Relaxed surfaces of PbGaF7 (P21)

Miller indices refer to the conventional cell with roughly a = 5.7 Å, b = 5.3 Å, c = 7.9 Å, beta = 100.7°. A slab's termination, or an adsorbate's site, needn't be the most stable one. Unless it was free, the lattice is the bulk crystal's, which may come from another functional.

A (001) slab (28 F, 4 Ga and 4 Pb atoms), relaxed in r2SCAN+rVV10:
36
Lattice="5.4804 0 0 0 5.3284 0 0 0 29.8383" pbc="T T F"
F 2.991 1.645 7.072
F 1.254 4.339 7.622
Pb 3.31 1.488 8.993
F 5.175 2.527 9.001
F 4.463 5.048 9.011
Ga 0.687 4.166 9.269
F 1.597 0.493 9.75
F 2.312 3.186 9.739
F 3.796 1.351 11.034
F 0.309 4.025 11.133
F 1.735 0.461 12.578
F 2.356 2.96 12.603
Ga 3.349 1.399 12.867
F 4.323 5.114 12.927
F 5.002 2.355 12.972
Pb 0.65 4.082 13.289
F 3.325 1.42 14.715
F 1.932 4.34 14.824
F 0.815 1.676 15.014
F 4.903 4.085 15.123
Pb 2.097 1.418 16.55
F 3.905 2.45 16.911
F 3.226 5.019 16.867
Ga 4.878 4.063 16.971
F 0.392 0.296 17.235
F 1.012 3.126 17.26
F 2.438 1.36 18.705
F 4.431 4.016 18.804
F 0.436 0.522 20.1
F 1.151 3.157 20.089
Ga 2.06 1.501 20.57
F 3.765 2.384 20.828
Pb 4.918 4.153 20.845
F 3.052 5.191 20.837
F 1.494 1.674 22.216
F 5.237 4.309 22.766

A (100) slab (28 F, 4 Ga and 4 Pb atoms), relaxed in r2SCAN+rVV10:
36
Lattice="5.3284 0 0 0 7.6958 0 0 0 25.1813" pbc="T T F"
F 4.983 5.881 6.678
F 3.835 1.28 7.185
F 2.081 6.466 7.731
F 3.776 3.722 8.295
Pb 3.897 5.923 8.318
Ga 3.977 1.909 8.794
F 4.128 0.078 9.408
F 0.294 5.384 9.473
F 0.161 2.244 9.802
F 2.755 2.22 10.16
F 2.917 5.503 10.197
F 1.273 7.636 10.543
Ga 1.272 5.782 11.029
F 1.289 3.945 11.411
Pb 1.266 1.801 11.634
F 4.918 6.041 11.864
F 3.213 0.546 12.14
F 4.76 2.625 12.467
F 2.096 6.043 12.715
F 0.549 0.427 13.042
F 2.254 2.628 13.318
Pb 3.931 6.868 13.547
F 3.953 4.724 13.771
Ga 3.937 2.887 14.153
F 3.937 1.033 14.638
F 0.253 3.166 14.985
F 0.091 6.449 15.021
F 2.825 6.425 15.379
F 2.958 3.285 15.708
F 1.464 0.895 15.773
Ga 1.313 6.76 16.387
Pb 1.233 2.746 16.863
F 1.112 4.947 16.886
F 4.746 2.203 17.45
F 1.171 7.389 17.996
F 2.318 2.788 18.504

A (100) slab (42 F, 6 Ga and 6 Pb atoms), relaxed in r2SCAN+rVV10 with the first 26 atoms held:
54
Lattice="5.3284 0 0 0 7.6958 0 0 0 30.5746" pbc="T T F"
Pb 1.32 1.819 11.642
F 4.937 5.996 11.84
F 3.286 0.549 12.174
F 4.873 2.676 12.578
F 2.208 5.993 12.603
F 0.621 0.424 13.007
F 2.273 2.673 13.341
Pb 3.985 6.85 13.539
F 3.971 4.7 13.875
Ga 3.956 2.87 14.2
F 3.976 1.037 14.649
F 0.278 6.404 14.802
F 0.174 3.096 15.262
F 2.838 6.546 15.313
F 2.942 3.238 15.773
F 1.312 0.909 15.926
Ga 1.291 6.772 16.374
F 1.306 4.942 16.699
Pb 1.32 2.792 17.035
F 4.937 6.969 17.233
F 3.286 1.522 17.567
F 4.873 3.649 17.971
F 2.208 6.966 17.997
F 0.621 1.397 18.4
F 2.273 3.646 18.734
Pb 3.985 0.127 18.933
F 5.01 5.838 6.631
F 3.927 1.261 7.17
F 2.117 6.483 7.663
F 3.816 3.7 8.273
Pb 3.921 5.916 8.267
Ga 4.021 1.893 8.782
F 4.15 0.058 9.389
F 0.323 5.393 9.426
F 0.182 2.228 9.824
F 2.931 5.478 10.117
F 2.808 2.206 10.162
F 1.323 7.643 10.537
Ga 1.297 5.786 10.979
F 1.326 3.936 11.355
F 3.99 5.706 19.219
Ga 3.962 3.856 19.596
F 3.987 1.999 20.038
F 0.144 7.436 20.413
F 0.267 4.164 20.458
F 2.847 7.415 20.75
F 2.987 4.249 21.148
F 1.486 1.888 21.186
Ga 1.357 0.053 21.792
Pb 1.257 3.726 22.308
F 1.152 5.942 22.302
F 4.781 3.159 22.911
F 1.263 0.686 23.405
F 2.346 3.804 23.944
